Relaxed structures: Fd-3m YNi2(111) on P-3m1 La2O3(0001)

4 cells of YNi2(111) on 7 of La2O3(0001), with [01-1] along [5-4-10]; the film is strained by +3.4% and +3.4% in the plane and −2.3% along its normal. The learned potential PET-MAD placed the film on the substrate, for up to three pairs of terminations. DFT then relaxed up to 6 Å on each side of the interface, with the rest of the substrate held and the rest of the film rigid, and the same atoms of each slab alone.

The interface (42 La, 48 Ni, 63 O and 24 Y atoms), relaxed in r2SCAN+rVV10:
177
Lattice="-1.9621 10.1951 0 -7.8482 -6.7967 0 0 0 43.2" pbc="T T F"
O -7.849 -4.535 6.73
O -5.888 -1.136 6.73
O -1.963 -1.136 6.73
O -7.849 2.262 6.73
O -3.925 2.262 6.73
O -5.887 5.66 6.73
O -1.963 5.66 6.73
La -7.851 -2.271 7.358
La -3.927 -2.271 7.358
La -5.889 1.127 7.358
La -1.965 1.127 7.358
La -7.851 4.525 7.358
La -3.927 4.525 7.358
La -1.965 7.924 7.358
O -7.846 -6.79 8.893
O -5.883 -3.392 8.893
O -7.846 0.007 8.893
O -3.921 0.007 8.893
O -5.883 3.405 8.893
O -1.959 3.405 8.893
O -3.921 6.803 8.893
La -7.851 -4.533 10.387
La -5.889 -1.135 10.387
La -1.965 -1.135 10.387
La -7.851 2.263 10.387
La -3.927 2.263 10.387
La -5.889 5.662 10.387
La -1.965 5.662 10.387
O -7.846 -2.265 11.06
O -3.922 -2.265 11.06
O -5.884 1.134 11.06
O -1.96 1.134 11.06
O -7.846 4.532 11.06
O -3.922 4.532 11.06
O -1.96 7.93 11.06
O -7.848 -4.531 12.826
O -5.886 -1.133 12.826
O -1.962 -1.133 12.826
O -7.848 2.266 12.826
O -3.924 2.266 12.826
O -5.886 5.664 12.826
O -1.962 5.664 12.826
La -7.848 -2.266 13.485
La -3.924 -2.266 13.485
La -5.886 1.133 13.485
La -1.962 1.133 13.485
La -7.848 4.531 13.485
La -3.924 4.531 13.485
La -1.962 7.929 13.485
O -5.886 -3.398 14.975
O -7.848 0 14.975
O -3.924 0 14.975
O 0 0 14.975
O -5.886 3.398 14.975
O -1.962 3.398 14.975
O -3.924 6.797 14.975
La -7.848 -4.531 16.466
La -5.886 -1.133 16.466
La -1.962 -1.133 16.466
La -7.848 2.266 16.466
La -3.924 2.266 16.466
La -5.886 5.664 16.466
La -1.962 5.664 16.466
O -7.848 -2.266 17.124
O -3.924 -2.266 17.124
O -5.886 1.133 17.124
O -1.962 1.133 17.124
O -7.848 4.531 17.124
O -3.924 4.531 17.124
O -1.962 7.929 17.124
O -7.834 -4.49 18.843
O -2.005 -1.142 18.844
O -7.82 2.231 18.843
O -5.886 -1.133 19.01
O -3.962 2.284 18.989
O -1.959 5.62 18.987
O -5.849 5.688 18.988
La -7.853 -2.302 19.611
La -3.891 -2.252 19.611
La -1.907 1.109 19.555
La -5.915 1.155 19.609
La -7.894 4.495 19.554
La -3.924 4.531 19.618
La -1.97 7.986 19.556
O -9.808 3.398 20.988
O -1.709 3.064 21.089
O -6.296 3.346 21.086
O -3.762 7.176 21.089
O -5.958 -3.659 21.225
O -3.663 0.061 21.229
O -8.036 0.191 21.226
O -3.921 4.527 22.159
La -7.814 -4.432 22.622
La -2.065 -1.162 22.625
La -7.774 2.186 22.621
La -3.582 2.264 22.557
La -6.05 5.365 22.558
La -2.133 5.954 22.564
La -5.883 -1.134 23.012
O -3.946 -2.562 23.304
O -8.083 -2.106 23.303
O -5.625 1.259 23.303
O -1.593 0.94 23.668
O -8.191 4.309 23.67
O -1.978 8.343 23.669
Ni -2.111 2.114 25.157
Y -9.807 3.39 25.221
Ni -6.916 4.164 25.159
Ni -2.739 7.304 25.161
Y -3.736 -3.081 25.44
Y -8.638 -2.019 25.442
Y -5.271 1.708 25.439
Ni -5.876 -1.125 25.544
Ni -2.991 3.393 26.941
Ni -5.372 4.31 26.94
Ni -3.389 5.908 26.949
Ni -5.91 -5.075 27.093
Ni -6.416 -2.694 27.122
Ni -4.25 -0.807 27.119
Ni -6.969 0.121 27.12
Ni -2.446 0.821 27.101
Ni -9.282 0.869 27.098
Ni -0.479 2.489 27.053
Ni -7.41 2.578 27.058
Ni -3.868 8.541 27.053
Y -4.876 1.742 28.543
Y -9.803 3.404 28.488
Y -1.016 5.103 28.547
Y -5.857 6.769 28.547
Ni -3.917 4.535 29.009
Ni -6.892 -3.975 29.056
Ni -2.904 -0.581 29.058
Ni -7.838 1.176 29.058
Y -5.879 -1.125 29.44
Y -1.956 2.27 29.458
Y -6.862 3.973 29.456
Y -2.934 7.369 29.457
Ni -7.351 -5.373 31.006
Ni -5.386 -3.673 31.007
Ni -7.84 -2.825 31.006
Ni -3.427 -1.974 31.006
Ni -8.332 -0.275 31.006
Ni -1.462 -0.274 31.007
Ni -3.916 0.573 31.006
Ni -6.367 1.425 31.007
Ni -8.821 2.272 31.006
Ni -4.408 3.123 31.006
Ni -2.443 4.823 31.007
Ni -4.897 5.671 31.006
Y -5.879 -1.126 32.539
Y -1.955 2.272 32.539
Y -6.86 3.972 32.539
Y -2.936 7.37 32.539
Ni -7.841 -6.789 33.003
Ni -3.917 -3.39 33.003
Ni -8.822 -1.691 33.003
Ni -4.898 1.707 33.003
Y -6.859 -3.955 33.419
Y -2.935 -0.557 33.419
Y -7.84 1.142 33.419
Y -3.916 4.541 33.419
Ni -4.893 -2.259 34.964
Ni -7.354 -1.404 34.965
Ni -5.387 0.29 34.967
Ni -0.969 1.14 34.964
Ni -3.43 1.994 34.965
Ni -5.874 2.839 34.964
Ni -8.335 3.693 34.965
Ni -1.463 3.689 34.967
Ni -6.368 5.388 34.967
Ni -1.95 6.237 34.964
Ni -4.411 7.092 34.965
Ni -2.444 8.786 34.967
Y -6.849 -3.937 36.431
Y -2.925 -0.539 36.431
Y -7.83 1.16 36.431
Y -3.906 4.559 36.431

The strained slab of Fd-3m YNi2(111) alone (48 Ni and 24 Y atoms), relaxed in r2SCAN+rVV10:
72
Lattice="-1.9621 10.1951 0 -7.8482 -6.7967 0 0 0 25.6" pbc="T T F"
Y -7.839 -6.789 7.332
Y -8.799 -1.729 7.333
Ni -5.866 -1.14 7.258
Y -4.914 1.678 7.334
Ni -1.939 2.261 7.256
Ni -6.852 3.96 7.26
Y -5.881 6.793 7.333
Ni -2.93 7.361 7.254
Ni -5.893 -5.073 9.014
Ni -8.287 -4.244 9.014
Ni -6.373 -2.586 9.019
Ni -1.968 -1.676 9.014
Ni -4.365 -0.845 9.017
Ni -6.876 0.022 9.013
Ni -2.452 0.815 9.019
Ni -9.272 0.851 9.011
Ni -7.357 2.51 9.018
Ni -2.95 3.419 9.013
Ni -5.345 4.252 9.015
Ni -3.431 5.911 9.016
Y -8.816 -1.705 10.479
Y -4.889 1.696 10.48
Y -9.796 3.391 10.479
Y -5.869 6.791 10.48
Ni -6.853 -3.974 10.986
Ni -2.927 -0.575 10.985
Ni -7.835 1.124 10.984
Ni -3.909 4.524 10.984
Y -5.872 -1.138 11.414
Y -1.947 2.259 11.415
Y -6.853 3.959 11.413
Y -2.927 7.356 11.414
Ni -7.344 -5.386 12.955
Ni -5.379 -3.686 12.956
Ni -7.833 -2.839 12.954
Ni -3.419 -1.988 12.955
Ni -8.325 -0.288 12.955
Ni -1.454 -0.288 12.956
Ni -3.909 0.56 12.954
Ni -6.36 1.412 12.956
Ni -8.814 2.259 12.954
Ni -4.401 3.11 12.955
Ni -2.435 4.81 12.956
Ni -4.89 5.657 12.954
Y -5.872 -1.139 14.487
Y -1.947 2.259 14.487
Y -6.852 3.958 14.487
Y -2.928 7.357 14.487
Ni -8.814 -1.704 14.951
Ni -4.89 1.694 14.951
Ni -9.795 3.393 14.951
Ni -5.871 6.792 14.951
Y -6.852 -3.968 15.367
Y -2.928 -0.57 15.367
Y -7.833 1.129 15.367
Y -3.908 4.527 15.367
Ni -4.886 -2.272 16.913
Ni -7.347 -1.417 16.913
Ni -5.379 0.277 16.915
Ni -0.962 1.127 16.913
Ni -3.423 1.981 16.913
Ni -5.867 2.826 16.913
Ni -8.328 3.68 16.913
Ni -1.455 3.675 16.915
Ni -6.36 5.375 16.915
Ni -1.943 6.224 16.913
Ni -4.404 7.078 16.913
Ni -2.436 8.773 16.915
Y -6.842 -3.951 18.38
Y -2.918 -0.552 18.38
Y -7.823 1.147 18.38
Y -3.899 4.545 18.38

The interface (42 La, 48 Ni, 63 O and 24 Y atoms), relaxed in r2SCAN+rVV10:
177
Lattice="-1.9621 10.1951 0 -7.8482 -6.7967 0 0 0 43.2" pbc="T T F"
O -7.849 -4.535 7.098
O -5.888 -1.136 7.098
O -1.963 -1.136 7.098
O -7.849 2.262 7.098
O -3.925 2.262 7.098
O -5.887 5.66 7.098
O -1.963 5.66 7.098
La -7.851 -2.271 7.726
La -3.927 -2.271 7.726
La -5.889 1.127 7.726
La -1.965 1.127 7.726
La -7.851 4.525 7.726
La -3.927 4.525 7.726
La -1.965 7.924 7.726
O -7.846 -6.79 9.261
O -5.883 -3.392 9.261
O -7.846 0.007 9.261
O -3.921 0.007 9.261
O -5.883 3.405 9.261
O -1.959 3.405 9.261
O -3.921 6.803 9.261
La -7.851 -4.533 10.755
La -5.889 -1.135 10.755
La -1.965 -1.135 10.755
La -7.851 2.263 10.755
La -3.927 2.263 10.755
La -5.889 5.662 10.755
La -1.965 5.662 10.755
O -7.846 -2.265 11.428
O -3.922 -2.265 11.428
O -5.884 1.134 11.428
O -1.96 1.134 11.428
O -7.846 4.532 11.428
O -3.922 4.532 11.428
O -1.96 7.93 11.428
O -7.848 -4.531 13.194
O -5.886 -1.133 13.194
O -1.962 -1.133 13.194
O -7.848 2.266 13.194
O -3.924 2.266 13.194
O -5.886 5.664 13.194
O -1.962 5.664 13.194
La -7.848 -2.266 13.852
La -3.924 -2.266 13.852
La -5.886 1.133 13.852
La -1.962 1.133 13.852
La -7.848 4.531 13.852
La -3.924 4.531 13.852
La -1.962 7.929 13.852
O -5.886 -3.398 15.343
O -7.848 0 15.343
O -3.924 0 15.343
O 0 0 15.343
O -5.886 3.398 15.343
O -1.962 3.398 15.343
O -3.924 6.797 15.343
La -7.848 -4.531 16.834
La -5.886 -1.133 16.834
La -1.962 -1.133 16.834
La -7.848 2.266 16.834
La -3.924 2.266 16.834
La -5.886 5.664 16.834
La -1.962 5.664 16.834
O -7.848 -2.266 17.492
O -3.924 -2.266 17.492
O -5.886 1.133 17.492
O -1.962 1.133 17.492
O -7.848 4.531 17.492
O -3.924 4.531 17.492
O -1.962 7.929 17.492
O -7.842 2.247 19.207
O -5.865 5.677 19.164
O -7.87 -4.525 19.269
O -3.933 2.22 19.254
O -5.881 -1.127 19.384
O -2.005 -1.135 19.387
O -1.906 5.717 19.533
La -3.986 4.503 19.906
La -3.95 -2.388 20.024
La -7.787 -2.326 19.953
La -5.919 1.179 19.961
La -1.946 1.154 19.965
La -7.806 4.525 19.955
La -1.927 8.052 19.974
O -5.672 -3.847 21.407
O -2.171 3.275 21.421
O -9.667 3.506 21.442
O -5.717 3.593 21.435
O -4.196 6.62 21.521
O -7.826 0.552 21.594
O -4.075 0.139 21.753
O -7.726 -2.115 22.413
La -2.007 5.62 22.509
La -3.835 2.299 22.941
La -7.711 -4.343 22.986
La -6.113 -0.619 23.116
La -8.234 2.419 23.145
La -5.823 5.554 23.1
La -2.359 -1.141 23.191
O -2.326 7.789 23.454
O -4.394 -2.296 23.605
O -1.792 1.126 23.68
O -6.04 1.77 23.777
O -3.511 4.504 23.884
O -7.889 4.683 24.041
Y -2.136 7.145 25.526
Y -4.894 -2.431 25.777
Y -1.65 1.159 25.921
Y -5.95 2.181 25.939
Y -3.153 4.196 26.068
Ni -8.064 -3.181 26.334
Y -8.066 4.803 26.281
Ni -4.223 0.179 26.518
Ni -5.275 5.715 26.512
Ni -9.017 2.294 26.576
Y -7.27 -0.564 26.949
Y -2.259 -1.767 27.238
Ni -5.688 4.053 28.232
Ni -6.608 -2.814 28.346
Ni -0.725 2.343 28.319
Ni -1.307 4.948 28.302
Ni -0.306 -0.111 28.394
Ni -5.195 1.388 28.43
Ni -7.537 2.304 28.377
Ni -3.65 5.865 28.362
Ni -1.703 7.454 28.431
Ni -4.223 -3.546 28.461
Ni -4.75 -1.113 28.479
Ni -2.742 0.619 28.469
Y -3.216 3.2 29.443
Y -6.132 -5.286 29.689
Y -7.113 -0.199 29.982
Y -2.238 -1.914 30.129
Ni -6.13 2.657 30.35
Ni -5.208 -2.485 30.414
Ni -1.238 0.969 30.38
Ni -2.214 6.015 30.368
Y -8.178 -3.079 30.777
Y -4.166 0.47 30.849
Y -9.057 2.127 30.798
Y -5.152 5.357 30.787
Ni -7.644 -5.581 32.351
Ni -5.655 -3.859 32.352
Ni -3.72 -2.183 32.351
Ni -6.135 -1.349 32.351
Ni -8.626 -0.484 32.351
Ni -1.731 -0.46 32.352
Ni -6.636 1.239 32.352
Ni -2.211 2.05 32.351
Ni -4.701 2.915 32.351
Ni -7.116 3.749 32.351
Ni -2.712 4.637 32.352
Ni -3.192 7.147 32.351
Y -8.113 -3.028 33.859
Y -4.189 0.371 33.859
Y -9.094 2.07 33.859
Y -5.17 5.468 33.859
Ni -6.152 -5.296 34.276
Ni -2.227 -1.898 34.276
Ni -7.133 -0.198 34.276
Ni -3.208 3.2 34.276
Y -5.17 -2.461 35.188
Y -1.246 0.937 35.188
Y -6.151 2.636 35.188
Y -2.227 6.034 35.188
Ni -7.141 -4.153 36.149
Ni -7.628 -1.631 36.149
Ni -3.217 -0.754 36.149
Ni -8.122 0.945 36.149
Ni -3.704 1.768 36.149
Ni -8.609 3.467 36.149
Ni -4.198 4.343 36.149
Ni -4.685 6.865 36.149
Ni -5.647 0.088 36.151
Ni -1.722 3.486 36.151
Ni -6.628 5.185 36.151
Ni -2.704 8.584 36.151

The strained slab of Fd-3m YNi2(111) alone (48 Ni and 24 Y atoms), relaxed in r2SCAN+rVV10:
72
Lattice="-1.9621 10.1951 0 -7.8482 -6.7967 0 0 0 24" pbc="T T F"
Y -5.149 -2.484 6.776
Y -1.225 0.915 6.776
Y -6.13 2.614 6.776
Y -2.206 6.012 6.776
Ni -8.091 -3.045 7.469
Ni -4.167 0.353 7.469
Ni -9.072 2.052 7.469
Ni -5.148 5.451 7.469
Y -7.11 -0.215 7.981
Y -3.186 3.184 7.981
Y -8.091 4.883 7.981
Y -4.167 8.281 7.981
Ni -4.197 -3.573 9.352
Ni -6.572 -2.75 9.352
Ni -4.672 -1.105 9.35
Ni -0.273 -0.174 9.352
Ni -2.648 0.648 9.352
Ni -5.178 1.525 9.352
Ni -7.554 2.348 9.352
Ni -0.748 2.294 9.35
Ni -5.653 3.993 9.35
Ni -1.254 4.923 9.352
Ni -3.63 5.746 9.352
Ni -1.729 7.391 9.35
Y -6.13 -5.309 10.996
Y -2.206 -1.911 10.996
Y -7.111 -0.212 10.996
Y -3.187 3.187 10.996
Ni -5.148 -2.478 11.387
Ni -1.224 0.92 11.387
Ni -6.13 2.619 11.387
Ni -2.205 6.017 11.387
Y -8.093 -3.046 11.799
Y -4.169 0.352 11.799
Y -9.074 2.051 11.799
Y -5.15 5.45 11.799
Ni -7.624 -5.598 13.369
Ni -5.635 -3.876 13.37
Ni -3.7 -2.2 13.369
Ni -6.115 -1.366 13.368
Ni -8.605 -0.501 13.369
Ni -1.71 -0.478 13.37
Ni -6.615 1.222 13.37
Ni -2.191 2.033 13.368
Ni -4.681 2.898 13.369
Ni -7.096 3.732 13.368
Ni -2.691 4.62 13.37
Ni -3.172 7.13 13.368
Y -8.093 -3.045 14.877
Y -4.169 0.353 14.877
Y -9.074 2.053 14.877
Y -5.15 5.451 14.877
Ni -7.112 -0.215 15.293
Ni -3.188 3.183 15.293
Ni -8.093 4.882 15.293
Ni -4.169 8.28 15.293
Y -5.15 -2.478 16.205
Y -1.225 0.92 16.205
Y -6.131 2.619 16.205
Y -2.207 6.017 16.205
Ni -7.121 -4.17 17.167
Ni -7.607 -1.648 17.166
Ni -3.197 -0.772 17.167
Ni -5.626 0.07 17.168
Ni -8.102 0.928 17.167
Ni -3.683 1.751 17.166
Ni -8.588 3.45 17.166
Ni -1.702 3.469 17.168
Ni -4.178 4.326 17.167
Ni -6.607 5.168 17.168
Ni -4.664 6.848 17.166
Ni -2.683 8.566 17.168

The interface (42 La, 48 Ni, 63 O and 24 Y atoms), relaxed in r2SCAN+rVV10:
177
Lattice="-1.9621 10.1951 0 -7.8482 -6.7967 0 0 0 43.2" pbc="T T F"
O -7.849 -4.535 6.636
O -5.888 -1.136 6.636
O -1.963 -1.136 6.636
O -7.849 2.262 6.636
O -3.925 2.262 6.636
O -5.887 5.66 6.636
O -1.963 5.66 6.636
La -7.851 -2.271 7.264
La -3.927 -2.271 7.264
La -5.889 1.127 7.264
La -1.965 1.127 7.264
La -7.851 4.525 7.264
La -3.927 4.525 7.264
La -1.965 7.924 7.264
O -7.846 -6.79 8.799
O -5.883 -3.392 8.799
O -7.846 0.007 8.799
O -3.921 0.007 8.799
O -5.883 3.405 8.799
O -1.959 3.405 8.799
O -3.921 6.803 8.799
La -7.851 -4.533 10.293
La -5.889 -1.135 10.293
La -1.965 -1.135 10.293
La -7.851 2.263 10.293
La -3.927 2.263 10.293
La -5.889 5.662 10.293
La -1.965 5.662 10.293
O -7.846 -2.265 10.966
O -3.922 -2.265 10.966
O -5.884 1.134 10.966
O -1.96 1.134 10.966
O -7.846 4.532 10.966
O -3.922 4.532 10.966
O -1.96 7.93 10.966
O -7.848 -4.531 12.732
O -5.886 -1.133 12.732
O -1.962 -1.133 12.732
O -7.848 2.266 12.732
O -3.924 2.266 12.732
O -5.886 5.664 12.732
O -1.962 5.664 12.732
La -7.848 -2.266 13.39
La -3.924 -2.266 13.39
La -5.886 1.133 13.39
La -1.962 1.133 13.39
La -7.848 4.531 13.39
La -3.924 4.531 13.39
La -1.962 7.929 13.39
O -5.886 -3.398 14.881
O -7.848 0 14.881
O -3.924 0 14.881
O 0 0 14.881
O -5.886 3.398 14.881
O -1.962 3.398 14.881
O -3.924 6.797 14.881
La -7.848 -4.531 16.371
La -5.886 -1.133 16.371
La -1.962 -1.133 16.371
La -7.848 2.266 16.371
La -3.924 2.266 16.371
La -5.886 5.664 16.371
La -1.962 5.664 16.371
O -7.848 -2.266 17.029
O -3.924 -2.266 17.029
O -5.886 1.133 17.029
O -1.962 1.133 17.029
O -7.848 4.531 17.029
O -3.924 4.531 17.029
O -1.962 7.929 17.029
O -5.935 -1.142 18.821
O -7.8 2.304 18.776
O -5.866 5.618 18.78
O -1.949 5.707 18.756
O -7.768 -4.5 18.883
O -3.993 2.203 18.864
O -2.024 -1.082 19.189
La -1.893 7.951 19.427
La -4.041 -2.342 19.467
La -5.952 1.08 19.545
La -1.947 1.335 19.525
La -7.797 4.528 19.536
La -3.854 4.521 19.495
La -7.93 -2.227 19.573
O -1.982 3.494 20.608
O -8.196 0.345 20.99
O -9.553 3.44 21.096
O -3.8 6.544 21.078
O -5.305 -3.517 21.17
O -4.37 -0.286 21.241
O -5.917 3.251 21.308
La -1.989 -1.133 21.883
O -7.749 -2.291 22.217
O -2.135 1.149 22.299
La -1.851 5.813 22.509
La -8.007 -4.542 22.572
La -5.622 5.547 22.647
La -4.253 1.958 22.684
La -8.046 2.358 22.68
La -5.617 -1.544 22.817
O -3.581 4.236 23.24
O -3.354 -2.344 23.342
O -7.871 4.729 23.343
O -2.312 8.105 23.262
O -6.271 0.766 23.353
Y -3.776 8.222 25.083
Y -3.09 3.925 25.381
Y -5.923 -5.07 25.479
Y -6.652 0.515 25.486
Ni -8.326 -3.93 26.73
Ni -6.353 -2.239 26.748
Ni -2.441 1.149 26.74
Ni -7.861 -6.55 26.804
Ni -3.936 -3.126 26.828
Ni -8.784 -1.374 26.76
Ni -4.364 -0.554 26.792
Ni -9.255 1.161 26.843
Ni -4.824 2.088 26.788
Ni -5.401 4.585 26.816
Ni -3.369 6.26 26.82
Ni -7.315 2.83 26.851
Y -1.955 -1.346 28.207
Y -5.871 -4.757 28.413
Y -6.852 0.299 28.416
Y -2.899 3.685 28.37
Ni -4.9 -1.94 28.723
Ni -0.964 1.465 28.706
Ni -5.849 3.149 28.764
Ni -1.93 6.53 28.751
Y -7.836 -2.52 29.218
Y -3.892 0.873 29.217
Y -8.84 2.585 29.236
Y -4.866 6.005 29.226
Ni -7.333 -5.06 30.753
Ni -5.374 -3.362 30.752
Ni -3.409 -1.662 30.753
Ni -5.863 -0.814 30.751
Ni -8.314 0.038 30.753
Ni -1.45 0.037 30.752
Ni -6.355 1.736 30.752
Ni -1.939 2.584 30.751
Ni -4.39 3.436 30.753
Ni -6.844 4.283 30.751
Ni -2.431 5.134 30.752
Ni -2.92 7.682 30.751
Y -7.822 -2.512 32.298
Y -3.898 0.886 32.298
Y -8.803 2.586 32.298
Y -4.879 5.984 32.298
Ni -5.862 -4.778 32.721
Ni -1.938 -1.38 32.721
Ni -6.843 0.319 32.721
Ni -2.919 3.718 32.721
Y -4.879 -1.946 33.221
Y -0.955 1.452 33.221
Y -5.86 3.151 33.221
Y -1.936 6.55 33.221
Ni -6.823 -3.674 34.706
Ni -7.322 -1.064 34.704
Ni -2.899 -0.276 34.706
Ni -5.408 0.599 34.706
Ni -7.804 1.423 34.706
Ni -3.397 2.334 34.704
Ni -8.303 4.033 34.704
Ni -1.484 3.997 34.706
Ni -3.88 4.822 34.706
Ni -6.389 5.697 34.706
Ni -4.378 7.431 34.704
Ni -2.465 9.095 34.706
Y -4.875 -1.944 36.36
Y -0.951 1.454 36.36
Y -5.856 3.154 36.36
Y -1.932 6.552 36.36
Ni -7.823 -2.505 36.48
Ni -3.899 0.894 36.48
Ni -8.804 2.593 36.48
Ni -4.88 5.991 36.48

The strained slab of Fd-3m YNi2(111) alone (48 Ni and 24 Y atoms), relaxed in r2SCAN+rVV10:
72
Lattice="-1.9621 10.1951 0 -7.8482 -6.7967 0 0 0 25.6" pbc="T T F"
Y -6.055 -4.695 7.304
Y -1.941 -1.163 7.317
Y -6.784 0.371 7.315
Y -2.879 3.545 7.286
Ni -7.837 -6.418 8.768
Ni -8.358 -3.878 8.769
Ni -3.927 -3.038 8.776
Ni -6.376 -2.18 8.769
Ni -8.81 -1.317 8.788
Ni -4.404 -0.479 8.781
Ni -9.309 1.242 8.791
Ni -2.445 1.203 8.779
Ni -4.897 2.064 8.779
Ni -7.366 2.936 8.773
Ni -5.391 4.626 8.783
Ni -3.441 6.328 8.791
Y -5.857 -4.744 10.297
Y -1.956 -1.359 10.316
Y -6.867 0.358 10.313
Y -2.947 3.8 10.286
Ni -4.903 -1.902 10.724
Ni -0.971 1.5 10.739
Ni -5.879 3.195 10.73
Ni -1.954 6.598 10.73
Y -7.84 -2.483 11.2
Y -3.909 0.932 11.207
Y -8.824 2.632 11.206
Y -4.906 6.028 11.211
Ni -7.346 -5.019 12.732
Ni -5.387 -3.321 12.731
Ni -3.422 -1.621 12.732
Ni -5.876 -0.773 12.73
Ni -8.327 0.079 12.732
Ni -1.463 0.078 12.731
Ni -6.368 1.777 12.731
Ni -1.952 2.625 12.73
Ni -4.403 3.477 12.732
Ni -6.857 4.324 12.73
Ni -2.444 5.175 12.731
Ni -2.933 7.723 12.73
Y -7.835 -2.471 14.277
Y -3.911 0.927 14.277
Y -8.816 2.627 14.277
Y -4.892 6.025 14.277
Ni -5.876 -4.737 14.7
Ni -1.952 -1.339 14.7
Ni -6.857 0.36 14.7
Ni -2.933 3.758 14.7
Y -4.893 -1.906 15.201
Y -0.968 1.493 15.201
Y -5.874 3.192 15.201
Y -1.949 6.59 15.201
Ni -6.836 -3.633 16.685
Ni -7.335 -1.024 16.684
Ni -2.912 -0.235 16.685
Ni -5.421 0.64 16.685
Ni -7.818 1.464 16.685
Ni -3.411 2.375 16.684
Ni -1.497 4.038 16.685
Ni -8.316 4.074 16.684
Ni -3.893 4.862 16.685
Ni -6.402 5.737 16.685
Ni -4.392 7.472 16.684
Ni -2.478 9.136 16.685
Y -4.888 -1.903 18.339
Y -0.964 1.495 18.339
Y -5.87 3.194 18.339
Y -1.945 6.593 18.339
Ni -7.837 -2.464 18.46
Ni -3.912 0.935 18.46
Ni -8.818 2.634 18.46
Ni -4.893 6.032 18.46
